Relaxed surfaces of W4IrC3 (P-6m2)

Miller indices refer to the conventional cell with roughly a = 2.9 Å, c = 12.8 Å. A slab's termination, or an adsorbate's site, needn't be the most stable one. Unless it was free, the lattice is the bulk crystal's, which may come from another functional.

A (0001) slab with Ir beyond the crystal's formula (C3Ir2W4), relaxed in r2SCAN:
9
Lattice="2.8832 0 0 -1.4416 2.4969 0 0 0 27.6322" pbc="T T F"
Ir 1.442 0.832 7.517
W 0 1.665 9.566
C 1.442 0.832 10.968
W 0 1.665 12.393
C 1.442 0.832 13.816
W 0 1.665 15.239
C 1.442 0.832 16.665
W 0 1.665 18.066
Ir 1.442 0.832 20.116
